Relaxed structures from a DFT study of these cases:
- 1,2-ethanedithiol adsorbed on amorphous SiO2 with 4.1 OH per nm²
- the reaction ethanedithiol → C2H5S2* + H* (by S-H scission, opening one of the surface's Si-O bonds; ethanedithiol = 1,2-ethanedithiol) on amorphous SiO2 with 4.1 OH per nm²
- the reaction OH* + ethanedithiol → C2H5S2* + H2O (ethanedithiol = 1,2-ethanedithiol) on amorphous SiO2 with 4.1 OH per nm²

They can include metastable forms and reference structures, such as a clean host or a free molecule. Learned potentials proposed many of the starting structures, and made any amorphous part.

A slab (C2H18O60S2Si29), relaxed in r2SCAN+rVV10 with the first 34 atoms held:
111
Lattice="12.0481 0 0 -0.1842 12.0409 0 0 0 30" pbc="T T F"
H 6.495 8.504 6
H 1.397 2.37 6.221
H 5.891 4.253 6.189
H 11.44 11.547 6.236
O 0.269 11.59 6.618
O 0.771 2.226 6.933
O 8.161 3.645 7.092
H 10.634 4.226 7.212
Si 6.606 3.958 7.436
Si 6.571 8.685 7.449
Si 0.771 0.764 7.654
O 7.192 10.182 7.744
H 2.94 4.14 7.884
Si 9.444 3.98 8.027
O 5.941 2.668 8.148
O 7.549 7.546 8.092
O 5.076 8.57 8.086
O 2.237 0.405 8.21
O 6.488 5.182 8.481
O 9.145 0.083 8.704
O 11.695 0.874 8.784
O 9.067 5.368 8.81
O 3.884 10.753 8.875
O 9.703 2.679 8.951
Si 7.654 6.183 8.968
Si 7.948 10.878 9
Si 3.326 0.06 9.346
Si 10.2 1.178 9.301
Si 4.285 9.267 9.312
O 8.806 9.659 9.647
O 2.968 8.441 9.835
O 6.863 11.426 10.101
O 5.329 9.28 10.562
O 2.308 11.819 10.685
Si 3.017 4.3 9.328
O 3.029 5.896 9.455
O 4.471 1.163 9.661
Si 5.366 2.513 9.669
O 4.38 3.741 9.992
O 1.799 3.614 10.152
O 7.319 6.422 10.534
Si 2.857 7.02 10.571
O 6.53 2.622 10.805
O 10.349 1.095 10.902
Si 9.195 9.474 11.217
O 1.414 6.776 11.273
O 10.676 10.006 11.507
O 11.724 3.277 11.551
O 4.136 7.031 11.582
Si 1.289 3.319 11.661
O 9.002 7.959 11.714
Si 7.106 11.489 11.706
O 9.04 3.177 11.783
Si 10.45 2.357 11.923
Si 4.966 8.403 11.913
O 7.959 0.861 12.041
Si 7.605 2.435 12.01
Si 7.659 7.079 11.966
Si 2.005 0.284 12.135
O 8.174 10.358 12.104
O 1.948 1.921 12.2
O 0.331 11.792 12.379
O 6.41 7.993 12.495
O 1.689 4.571 12.655
Si 1.175 6.127 12.746
O 5.862 11.32 12.728
Si 11.417 10.585 12.821
O 3.973 9.263 12.851
O 7.946 6.033 13.157
O 11.714 6.162 13.34
O 2.77 11.638 13.262
O 10.73 1.821 13.41
O 0.231 9.326 13.359
O 7.104 2.767 13.511
O 1.969 7.179 13.714
O 10.368 11.239 13.893
Si 3.367 10.284 13.951
Si 1.17 8.461 14.365
Si 5.951 11.282 14.38
Si 10.296 0.712 14.508
H 3.361 2.068 14.564
H 8.02 10.435 14.588
Si 8.266 6.409 14.72
O 9.71 7.166 14.747
O 8.737 0.987 14.823
H 1.756 2.778 14.755
Si 11.21 6.602 14.849
O 6.208 0.74 14.941
Si 7.361 1.874 14.874
O 2.282 9.508 14.877
O 7.117 10.266 14.88
O 4.561 10.698 14.941
H 3.575 4.47 15.03
H 7.018 8.244 15.166
C 2.682 2.537 15.277
O 7.118 7.308 15.388
O 0.153 7.771 15.422
O 8.424 5.036 15.581
C 3.305 3.796 15.848
O 11.172 5.316 15.837
H 0.003 0.695 15.946
O 11.108 0.903 15.879
H 9.329 4.882 15.904
H 7.541 3.699 16.083
H -0.021 4.956 16.147
O 7.2 2.786 16.172
H 4.21 3.576 16.415
H 3.372 0.566 16.46
S 2.242 1.289 16.534
S 2.178 4.771 16.894
H 1.957 3.804 17.804

A slab (C2H18O60S2Si29), relaxed in r2SCAN+rVV10 with the first 34 atoms held:
111
Lattice="12.0481 0 0 -0.1842 12.0409 0 0 0 30" pbc="T T F"
H 6.495 8.504 6
H 1.397 2.37 6.221
H 5.891 4.253 6.189
H 11.44 11.547 6.236
O 0.269 11.59 6.618
O 0.771 2.226 6.933
O 8.161 3.645 7.092
H 10.634 4.226 7.212
Si 6.606 3.958 7.436
Si 6.571 8.685 7.449
Si 0.771 0.764 7.654
O 7.192 10.182 7.744
H 2.94 4.14 7.884
Si 9.444 3.98 8.027
O 5.941 2.668 8.148
O 7.549 7.546 8.092
O 5.076 8.57 8.086
O 2.237 0.405 8.21
O 6.488 5.182 8.481
O 9.145 0.083 8.704
O 11.695 0.874 8.784
O 9.067 5.368 8.81
O 3.884 10.753 8.875
O 9.703 2.679 8.951
Si 7.654 6.183 8.968
Si 7.948 10.878 9
Si 3.326 0.06 9.346
Si 10.2 1.178 9.301
Si 4.285 9.267 9.312
O 8.806 9.659 9.647
O 2.968 8.441 9.835
O 6.863 11.426 10.101
O 5.329 9.28 10.562
O 2.308 11.819 10.685
Si 3.02 4.296 9.327
O 3.008 5.89 9.468
O 4.469 1.166 9.66
Si 5.367 2.514 9.671
O 4.386 3.748 9.988
O 1.805 3.586 10.136
O 7.32 6.416 10.537
Si 2.846 7.023 10.574
O 6.527 2.619 10.811
O 10.353 1.091 10.901
Si 9.194 9.469 11.216
O 1.395 6.8 11.273
O 11.723 3.278 11.529
O 10.68 9.993 11.501
Si 1.287 3.31 11.644
O 4.124 7.032 11.588
O 9 7.954 11.713
Si 7.11 11.489 11.706
O 9.043 3.182 11.756
Si 10.449 2.363 11.907
Si 4.962 8.403 11.912
O 7.973 0.859 12.032
Si 7.616 2.432 12.004
Si 7.655 7.077 11.969
Si 2.005 0.284 12.139
O 8.173 10.353 12.101
O 1.94 1.922 12.214
O 0.33 11.789 12.372
O 6.404 7.993 12.491
O 1.672 4.579 12.62
Si 1.157 6.131 12.734
O 5.867 11.332 12.731
O 3.97 9.266 12.847
Si 11.418 10.58 12.812
O 7.937 6.048 13.176
O 2.76 11.633 13.271
O 10.724 1.843 13.402
O 11.704 6.149 13.353
O 0.233 9.323 13.359
O 7.163 2.756 13.52
O 1.959 7.17 13.713
O 10.355 11.234 13.868
Si 3.372 10.285 13.953
Si 1.17 8.462 14.365
Si 5.957 11.289 14.382
Si 10.325 0.708 14.487
H 2.013 3.449 14.584
H 3.68 5.537 14.627
H 8.034 10.474 14.608
Si 8.234 6.456 14.736
O 8.765 0.944 14.835
S 4.594 4.561 14.764
O 9.701 7.182 14.757
Si 7.404 1.856 14.876
Si 11.195 6.611 14.853
O 2.29 9.497 14.878
O 7.129 10.274 14.875
O 4.57 10.695 14.936
O 6.234 0.742 14.954
H 7.051 8.345 15.148
O 7.119 7.406 15.381
O 0.154 7.768 15.423
O 8.368 5.104 15.638
O 11.231 0.859 15.806
H 12.02 1.422 15.777
S 1.57 3.171 15.825
O 11.134 5.336 15.86
H 3.651 2.014 16.05
H 7.569 3.715 16.042
H 9.275 4.948 15.951
H 11.94 4.832 16.055
O 7.28 2.785 16.17
C 3.218 2.883 16.549
C 4.155 4.076 16.467
H 5.098 3.796 16.939
H 3.751 4.943 16.988
H 3.032 2.62 17.592

A slab (C2H18O60S2Si29), relaxed in r2SCAN+rVV10 with the first 34 atoms held:
111
Lattice="12.0481 0 0 -0.1842 12.0409 0 0 0 30" pbc="T T F"
H 6.495 8.504 6
H 1.397 2.37 6.221
H 5.891 4.253 6.189
H 11.44 11.547 6.236
O 0.269 11.59 6.618
O 0.771 2.226 6.933
O 8.161 3.645 7.092
H 10.634 4.226 7.212
Si 6.606 3.958 7.436
Si 6.571 8.685 7.449
Si 0.771 0.764 7.654
O 7.192 10.182 7.744
H 2.94 4.14 7.884
Si 9.444 3.98 8.027
O 5.941 2.668 8.148
O 7.549 7.546 8.092
O 5.076 8.57 8.086
O 2.237 0.405 8.21
O 6.488 5.182 8.481
O 9.145 0.083 8.704
O 11.695 0.874 8.784
O 9.067 5.368 8.81
O 3.884 10.753 8.875
O 9.703 2.679 8.951
Si 7.654 6.183 8.968
Si 7.948 10.878 9
Si 3.326 0.06 9.346
Si 10.2 1.178 9.301
Si 4.285 9.267 9.312
O 8.806 9.659 9.647
O 2.968 8.441 9.835
O 6.863 11.426 10.101
O 5.329 9.28 10.562
O 2.308 11.819 10.685
Si 3.004 4.288 9.33
O 2.984 5.883 9.475
O 4.472 1.163 9.662
Si 5.363 2.517 9.668
O 4.376 3.745 9.988
O 1.792 3.566 10.134
O 7.321 6.421 10.535
Si 2.838 7.024 10.576
O 6.532 2.629 10.802
O 10.351 1.094 10.904
Si 9.196 9.474 11.215
O 1.391 6.822 11.284
O 10.682 10.001 11.496
O 11.731 3.266 11.576
O 4.128 7.027 11.575
Si 1.301 3.307 11.659
O 9 7.961 11.715
Si 7.106 11.49 11.704
O 9.047 3.173 11.794
Si 10.454 2.349 11.933
Si 4.961 8.396 11.907
O 7.96 0.863 12.035
Si 7.606 2.436 12.006
Si 7.657 7.08 11.966
Si 2.013 0.285 12.14
O 8.179 10.362 12.105
O 1.962 1.917 12.207
O 0.337 11.788 12.381
O 6.405 7.991 12.492
O 1.71 4.592 12.593
Si 1.175 6.127 12.741
O 5.864 11.321 12.727
O 3.971 9.26 12.843
Si 11.428 10.574 12.808
O 7.943 6.041 13.162
O 0.238 9.315 13.349
O 2.766 11.63 13.275
O 10.723 1.804 13.424
O 11.72 6.13 13.365
O 7.102 2.762 13.509
O 1.967 7.168 13.72
Si 3.37 10.273 13.95
O 10.372 11.212 13.887
Si 1.173 8.452 14.361
Si 5.95 11.276 14.378
Si 10.277 0.677 14.497
H 8.01 10.399 14.512
Si 8.255 6.432 14.723
O 9.704 7.184 14.746
O 8.721 0.963 14.803
O 6.202 0.733 14.948
Si 7.356 1.864 14.866
Si 11.199 6.607 14.855
O 2.286 9.495 14.874
O 7.125 10.263 14.87
O 4.566 10.681 14.938
H 7.014 8.278 15.151
O 7.112 7.344 15.382
O 0.148 7.775 15.421
S 1.456 3.267 15.547
O 8.398 5.069 15.602
H 3.592 1.24 15.677
O 11.073 0.854 15.888
H 0.475 2.419 15.91
H 9.309 4.916 15.91
O 11.123 5.348 15.878
H 11.942 0.444 16.041
H 11.916 4.784 15.984
H 7.547 3.699 16.064
O 7.232 2.778 16.168
C 3.212 1.408 16.685
H 3.479 3.528 16.711
C 2.661 2.815 16.833
S 2.007 0.069 16.96
H 4.045 1.26 17.375
H 2.224 2.973 17.82
H 1.622 0.446 18.192

A slab (C2H18O60S2Si29), relaxed in r2SCAN+rVV10 with the first 34 atoms held:
111
Lattice="12.0481 0 0 -0.1842 12.0409 0 0 0 30" pbc="T T F"
H 6.495 8.504 6
H 1.397 2.37 6.221
H 5.891 4.253 6.189
H 11.44 11.547 6.236
O 0.269 11.59 6.618
O 0.771 2.226 6.933
O 8.161 3.645 7.092
H 10.634 4.226 7.212
Si 6.606 3.958 7.436
Si 6.571 8.685 7.449
Si 0.771 0.764 7.654
O 7.192 10.182 7.744
H 2.94 4.14 7.884
Si 9.444 3.98 8.027
O 5.941 2.668 8.148
O 7.549 7.546 8.092
O 5.076 8.57 8.086
O 2.237 0.405 8.21
O 6.488 5.182 8.481
O 9.145 0.083 8.704
O 11.695 0.874 8.784
O 9.067 5.368 8.81
O 3.884 10.753 8.875
O 9.703 2.679 8.951
Si 7.654 6.183 8.968
Si 7.948 10.878 9
Si 3.326 0.06 9.346
Si 10.2 1.178 9.301
Si 4.285 9.267 9.312
O 8.806 9.659 9.647
O 2.968 8.441 9.835
O 6.863 11.426 10.101
O 5.329 9.28 10.562
O 2.308 11.819 10.685
Si 3.017 4.293 9.328
O 3.01 5.888 9.465
O 4.47 1.165 9.661
Si 5.367 2.514 9.67
O 4.383 3.745 9.993
O 1.804 3.582 10.14
O 7.316 6.418 10.534
Si 2.845 7.022 10.572
O 6.528 2.619 10.811
O 10.351 1.093 10.902
Si 9.195 9.468 11.215
O 1.395 6.792 11.267
O 11.726 3.273 11.545
O 10.681 9.993 11.5
O 4.125 7.029 11.584
Si 1.291 3.309 11.652
O 8.996 7.955 11.712
Si 7.109 11.488 11.705
O 9.042 3.178 11.777
Si 10.45 2.358 11.918
Si 4.958 8.402 11.912
O 7.968 0.858 12.04
Si 7.61 2.432 12.011
Si 7.651 7.076 11.967
Si 2.01 0.282 12.141
O 8.177 10.357 12.104
O 1.951 1.921 12.219
O 0.335 11.784 12.368
O 6.402 7.993 12.49
O 1.692 4.579 12.619
Si 1.163 6.13 12.736
O 5.865 11.324 12.727
O 3.965 9.265 12.844
Si 11.426 10.574 12.81
O 7.929 6.037 13.163
O 11.706 6.142 13.341
O 2.766 11.635 13.275
O 10.729 1.823 13.406
O 0.23 9.317 13.361
O 7.125 2.756 13.518
H 4.029 4.82 13.704
O 1.96 7.177 13.702
O 10.37 11.229 13.874
Si 3.369 10.279 13.957
Si 1.168 8.452 14.368
Si 5.959 11.274 14.379
Si 10.31 0.691 14.483
H 8.024 10.406 14.514
H 4.187 2.408 14.574
H 1.85 3.237 14.662
Si 8.237 6.441 14.724
O 9.698 7.175 14.731
O 8.765 0.982 14.839
Si 11.19 6.592 14.845
O 6.24 0.727 14.95
Si 7.384 1.866 14.878
O 2.282 9.497 14.879
O 7.136 10.259 14.861
O 4.573 10.684 14.936
S 4.515 4.765 14.955
H 7.042 8.322 15.15
C 3.894 3.103 15.363
O 7.111 7.381 15.367
O 0.151 7.749 15.42
C 2.39 3.009 15.578
O 8.373 5.088 15.617
O 11.257 0.776 15.791
O 11.116 5.31 15.834
H 2.127 1.992 15.881
H 9.283 4.938 15.929
H 7.519 3.716 16.063
O 7.277 2.774 16.185
H 11.946 4.898 16.173
H 4.436 2.819 16.266
H 11.037 1.415 16.472
H 2.485 5.17 16.491
S 1.787 4.091 16.915

A slab (C2H18O60S2Si29), relaxed in r2SCAN+rVV10 with the first 34 atoms held:
111
Lattice="12.0481 0 0 -0.1842 12.0409 0 0 0 30" pbc="T T F"
H 6.495 8.504 6
H 1.397 2.37 6.221
H 5.891 4.253 6.189
H 11.44 11.547 6.236
O 0.269 11.59 6.618
O 0.771 2.226 6.933
O 8.161 3.645 7.092
H 10.634 4.226 7.212
Si 6.606 3.958 7.436
Si 6.571 8.685 7.449
Si 0.771 0.764 7.654
O 7.192 10.182 7.744
H 2.94 4.14 7.884
Si 9.444 3.98 8.027
O 5.941 2.668 8.148
O 7.549 7.546 8.092
O 5.076 8.57 8.086
O 2.237 0.405 8.21
O 6.488 5.182 8.481
O 9.145 0.083 8.704
O 11.695 0.874 8.784
O 9.067 5.368 8.81
O 3.884 10.753 8.875
O 9.703 2.679 8.951
Si 7.654 6.183 8.968
Si 7.948 10.878 9
Si 3.326 0.06 9.346
Si 10.2 1.178 9.301
Si 4.285 9.267 9.312
O 8.806 9.659 9.647
O 2.968 8.441 9.835
O 6.863 11.426 10.101
O 5.329 9.28 10.562
O 2.308 11.819 10.685
Si 3.016 4.294 9.327
O 3.02 5.889 9.456
O 4.471 1.163 9.661
Si 5.366 2.513 9.669
O 4.38 3.742 9.994
O 1.8 3.59 10.14
O 7.32 6.421 10.535
Si 2.855 7.019 10.567
O 6.525 2.62 10.812
O 10.347 1.095 10.902
Si 9.196 9.471 11.215
O 1.407 6.786 11.262
O 11.718 3.28 11.538
O 10.68 10.001 11.501
O 4.135 7.026 11.576
Si 1.283 3.312 11.65
O 9.002 7.957 11.714
Si 7.106 11.485 11.707
O 9.035 3.177 11.781
Si 10.446 2.362 11.916
Si 4.963 8.4 11.911
O 7.959 0.858 12.043
Si 7.603 2.43 12.014
Si 7.658 7.078 11.967
Si 2.006 0.28 12.14
O 8.175 10.355 12.102
O 1.94 1.92 12.212
O 0.333 11.784 12.381
O 6.406 7.988 12.494
O 1.692 4.573 12.626
Si 1.174 6.127 12.728
O 5.864 11.312 12.729
O 3.964 9.258 12.842
Si 11.413 10.58 12.82
O 7.948 6.032 13.157
O 11.711 6.151 13.32
O 2.769 11.634 13.268
O 10.731 1.834 13.405
O 0.216 9.317 13.366
O 7.113 2.756 13.523
O 1.964 7.175 13.702
O 10.352 11.238 13.874
H 3.243 3.085 14.034
Si 3.367 10.277 13.952
Si 1.164 8.453 14.363
Si 5.955 11.263 14.382
Si 10.312 0.711 14.495
H 8.027 10.419 14.572
Si 8.262 6.402 14.725
O 8.753 0.967 14.829
Si 11.212 6.578 14.832
O 9.713 7.148 14.765
O 6.224 0.72 14.946
Si 7.377 1.849 14.878
O 2.276 9.5 14.873
O 7.127 10.247 14.873
O 4.569 10.672 14.936
C 3.338 3.092 15.119
H 5.068 4.353 15.083
H 7.025 8.244 15.175
H 3.554 5.238 15.296
H 3.849 2.179 15.427
O 7.115 7.303 15.384
O 0.155 7.742 15.415
C 4.092 4.33 15.575
O 8.411 5.023 15.58
S 1.625 3.017 15.746
O 11.178 0.879 15.839
H 0.02 1.257 15.784
H 11.958 4.684 15.807
O 11.178 5.267 15.792
H 9.325 4.857 15.872
H 7.553 3.681 16.087
O 7.218 2.765 16.178
H 1.973 3.12 17.047
H 5.239 3.431 17.431
S 4.337 4.426 17.371

A slab (C2H18O60S2Si29), relaxed in r2SCAN+rVV10 with the first 34 atoms held:
111
Lattice="12.0481 0 0 -0.1842 12.0409 0 0 0 30" pbc="T T F"
H 6.495 8.504 6
H 1.397 2.37 6.221
H 5.891 4.253 6.189
H 11.44 11.547 6.236
O 0.269 11.59 6.618
O 0.771 2.226 6.933
O 8.161 3.645 7.092
H 10.634 4.226 7.212
Si 6.606 3.958 7.436
Si 6.571 8.685 7.449
Si 0.771 0.764 7.654
O 7.192 10.182 7.744
H 2.94 4.14 7.884
Si 9.444 3.98 8.027
O 5.941 2.668 8.148
O 7.549 7.546 8.092
O 5.076 8.57 8.086
O 2.237 0.405 8.21
O 6.488 5.182 8.481
O 9.145 0.083 8.704
O 11.695 0.874 8.784
O 9.067 5.368 8.81
O 3.884 10.753 8.875
O 9.703 2.679 8.951
Si 7.654 6.183 8.968
Si 7.948 10.878 9
Si 3.326 0.06 9.346
Si 10.2 1.178 9.301
Si 4.285 9.267 9.312
O 8.806 9.659 9.647
O 2.968 8.441 9.835
O 6.863 11.426 10.101
O 5.329 9.28 10.562
O 2.308 11.819 10.685
Si 2.951 4.25 9.309
O 4.45 1.177 9.647
Si 5.318 2.535 9.64
O 2.785 5.827 9.581
O 1.765 3.329 9.918
O 4.341 3.773 9.974
O 7.324 6.424 10.532
Si 2.975 7.018 10.621
O 6.492 2.64 10.736
O 10.309 1.146 10.92
Si 9.151 9.509 11.258
Si 1.264 3.154 11.447
O 11.704 3.316 11.372
O 4.367 6.995 11.439
O 8.957 3.27 11.637
O 1.769 6.861 11.706
O 9.02 7.97 11.689
Si 7.059 11.552 11.702
Si 10.386 2.505 11.834
O 10.567 10.055 11.79
Si 7.546 2.516 11.943
Si 5.049 8.402 11.922
Si 7.701 7.069 11.958
Si 1.927 0.211 12.123
O 7.893 0.937 12.082
O 1.877 1.834 12.139
O 8.059 10.359 12.091
H 1.187 8.23 12.22
O 1.914 4.34 12.322
O 0.216 11.859 12.424
O 6.484 8.002 12.532
O 0.919 9.017 12.726
O 5.778 11.41 12.677
O 4.008 9.172 12.893
Si 1.629 5.782 12.953
Si 11.091 10.948 13.041
O 8.031 6.001 13.113
O 2.739 11.592 13.208
O 10.615 2.252 13.407
O 6.96 2.987 13.369
O 0.1 5.909 13.451
H 4.199 4.151 13.704
O 9.849 11.797 13.68
Si 3.372 10.272 13.925
Si 0.789 9.131 14.33
Si 5.9 11.459 14.33
O 11.649 10.236 14.405
Si 10.072 1.175 14.483
H 2.137 3.091 14.535
S 3.025 6.123 14.503
O 9.996 7.004 14.542
H 8.035 10.781 14.472
Si 8.524 6.326 14.638
C 3.807 4.464 14.672
O 6.093 0.952 14.811
Si 7.107 2.212 14.809
Si 11.509 6.532 14.819
O 7.167 10.591 14.85
O 2.229 9.629 14.876
O 4.566 10.759 14.891
O 8.61 1.613 14.979
H 7.242 8.148 15.095
C 2.912 3.381 15.242
O 0.357 7.834 15.177
H 4.651 4.652 15.336
O 7.477 7.27 15.415
H 3.534 2.511 15.464
O 8.651 4.931 15.471
O 11.106 1.112 15.726
H 9.518 4.806 15.891
H 11.42 0.24 15.979
O 6.661 3.17 16.016
O 11.44 5.435 16.003
H 7.249 3.939 16.111
H 0.209 4.95 16.254
S 2.131 3.934 16.804
H 1.615 2.736 17.125

A slab (C2H16O59S2Si29), relaxed in r2SCAN+rVV10 with the first 34 atoms held:
108
Lattice="12.0481 0 0 -0.1842 12.0409 0 0 0 30" pbc="T T F"
H 6.495 8.504 6
H 1.397 2.37 6.221
H 5.891 4.253 6.189
H 11.44 11.547 6.236
O 0.269 11.59 6.618
O 0.771 2.226 6.933
O 8.161 3.645 7.092
H 10.634 4.226 7.212
Si 6.606 3.958 7.436
Si 6.571 8.685 7.449
Si 0.771 0.764 7.654
O 7.192 10.182 7.744
H 2.94 4.14 7.884
Si 9.444 3.98 8.027
O 5.941 2.668 8.148
O 7.549 7.546 8.092
O 5.076 8.57 8.086
O 2.237 0.405 8.21
O 6.488 5.182 8.481
O 9.145 0.083 8.704
O 11.695 0.874 8.784
O 9.067 5.368 8.81
O 3.884 10.753 8.875
O 9.703 2.679 8.951
Si 7.654 6.183 8.968
Si 7.948 10.878 9
Si 3.326 0.06 9.346
Si 10.2 1.178 9.301
Si 4.285 9.267 9.312
O 8.806 9.659 9.647
O 2.968 8.441 9.835
O 6.863 11.426 10.101
O 5.329 9.28 10.562
O 2.308 11.819 10.685
Si 3.016 4.295 9.33
O 3.007 5.891 9.462
O 4.471 1.166 9.661
Si 5.366 2.516 9.67
O 4.388 3.75 9.987
O 1.812 3.586 10.156
O 7.319 6.418 10.536
Si 2.849 7.021 10.575
O 6.529 2.624 10.813
O 10.351 1.091 10.899
Si 9.197 9.472 11.216
O 1.407 6.785 11.286
O 11.733 3.276 11.546
O 10.684 9.99 11.507
O 4.133 7.03 11.578
Si 1.301 3.307 11.67
O 8.999 7.958 11.712
Si 7.108 11.493 11.705
O 9.046 3.182 11.77
Si 10.455 2.362 11.905
Si 4.96 8.402 11.912
O 7.967 0.864 12.039
Si 7.614 2.437 12.008
Si 7.653 7.082 11.964
Si 2.013 0.277 12.144
O 8.179 10.362 12.103
O 1.946 1.91 12.222
O 0.34 11.772 12.378
O 6.408 8.001 12.489
O 1.698 4.567 12.646
O 5.866 11.332 12.729
Si 1.183 6.115 12.753
Si 11.429 10.566 12.819
O 3.971 9.259 12.853
O 7.932 6.051 13.171
O 2.769 11.621 13.27
O 10.727 1.814 13.39
O 11.723 6.124 13.366
O 0.224 9.304 13.378
O 7.147 2.765 13.525
O 1.969 7.17 13.721
O 10.371 11.227 13.882
Si 3.373 10.276 13.962
Si 1.176 8.447 14.379
Si 5.954 11.289 14.38
Si 10.318 0.703 14.487
H 8.018 10.423 14.488
Si 8.237 6.475 14.725
O 9.707 7.193 14.732
O 8.758 0.934 14.826
Si 11.194 6.599 14.849
Si 7.398 1.858 14.874
O 2.287 9.495 14.887
O 7.14 10.278 14.861
O 4.577 10.684 14.941
O 6.237 0.741 14.956
H 7.033 8.359 15.123
O 7.117 7.424 15.363
O 0.16 7.74 15.437
O 8.342 5.132 15.641
H 9.264 4.952 15.906
O 11.037 5.334 15.857
H 7.57 3.716 16.051
S 11.547 1.046 16.165
O 7.368 2.765 16.188
H 11.72 4.741 16.184
H 9.402 1.38 17.247
C 10.349 0.939 17.554
H 10.005 11.928 17.799
H 9.773 3.721 18.41
S 11.079 3.46 18.593
C 10.902 1.659 18.771
H 11.902 1.301 19.02
H 10.258 1.455 19.628

A slab (C2H16O59S2Si29), relaxed in r2SCAN+rVV10 with the first 34 atoms held:
108
Lattice="12.0481 0 0 -0.1842 12.0409 0 0 0 30" pbc="T T F"
H 6.495 8.504 6
H 1.397 2.37 6.221
H 5.891 4.253 6.189
H 11.44 11.547 6.236
O 0.269 11.59 6.618
O 0.771 2.226 6.933
O 8.161 3.645 7.092
H 10.634 4.226 7.212
Si 6.606 3.958 7.436
Si 6.571 8.685 7.449
Si 0.771 0.764 7.654
O 7.192 10.182 7.744
H 2.94 4.14 7.884
Si 9.444 3.98 8.027
O 5.941 2.668 8.148
O 7.549 7.546 8.092
O 5.076 8.57 8.086
O 2.237 0.405 8.21
O 6.488 5.182 8.481
O 9.145 0.083 8.704
O 11.695 0.874 8.784
O 9.067 5.368 8.81
O 3.884 10.753 8.875
O 9.703 2.679 8.951
Si 7.654 6.183 8.968
Si 7.948 10.878 9
Si 3.326 0.06 9.346
Si 10.2 1.178 9.301
Si 4.285 9.267 9.312
O 8.806 9.659 9.647
O 2.968 8.441 9.835
O 6.863 11.426 10.101
O 5.329 9.28 10.562
O 2.308 11.819 10.685
Si 3.013 4.297 9.329
O 3.016 5.893 9.461
O 4.471 1.165 9.661
Si 5.365 2.516 9.668
O 4.38 3.745 9.988
O 1.801 3.603 10.157
O 7.32 6.417 10.538
Si 2.857 7.021 10.574
O 6.529 2.636 10.804
O 10.349 1.097 10.904
Si 9.211 9.463 11.206
O 1.414 6.786 11.285
O 10.713 9.958 11.463
O 11.724 3.285 11.552
O 4.137 7.033 11.582
Si 1.293 3.314 11.669
O 9.009 7.95 11.706
Si 7.124 11.474 11.713
O 9.041 3.177 11.79
Si 10.453 2.363 11.918
Si 4.963 8.408 11.914
O 7.947 0.864 12.033
Si 7.602 2.436 12.006
Si 7.657 7.087 11.965
Si 2.006 0.285 12.136
O 8.215 10.366 12.086
O 1.94 1.918 12.214
O 0.332 11.776 12.345
O 6.411 8.006 12.49
O 1.689 4.569 12.655
Si 1.187 6.121 12.749
Si 11.44 10.553 12.773
O 5.904 11.273 12.763
O 3.965 9.262 12.852
O 7.941 6.064 13.18
O 0.251 9.306 13.345
O 2.757 11.631 13.265
O 10.746 1.821 13.407
O 11.724 6.146 13.359
O 7.112 2.766 13.515
O 1.977 7.165 13.727
O 10.368 11.191 13.828
Si 3.372 10.292 13.953
Si 10.312 0.652 14.44
Si 1.189 8.457 14.361
Si 5.974 11.272 14.413
Si 8.239 6.491 14.732
O 8.763 0.953 14.763
Si 11.206 6.62 14.842
O 9.716 7.195 14.763
Si 7.401 1.859 14.856
O 2.286 9.508 14.886
O 7.158 10.281 14.911
O 4.56 10.707 14.938
O 6.253 0.73 14.979
H 7.073 8.394 15.096
O 7.132 7.46 15.36
O 0.161 7.776 15.426
H 7.764 10.583 15.611
O 8.334 5.148 15.651
O 11.123 5.344 15.859
H 11.887 4.785 16.014
H 9.236 4.966 15.958
H 11.121 10.496 16.042
S 11.591 0.861 16.114
H 7.57 3.704 16.062
O 7.375 2.753 16.179
C 11.383 11.208 16.823
H 0.365 11.012 17.13
H 8.904 0.523 17.412
S 8.688 11.247 17.686
C 10.466 11.058 18.022
H 10.567 10.045 18.419
H 10.736 11.754 18.815
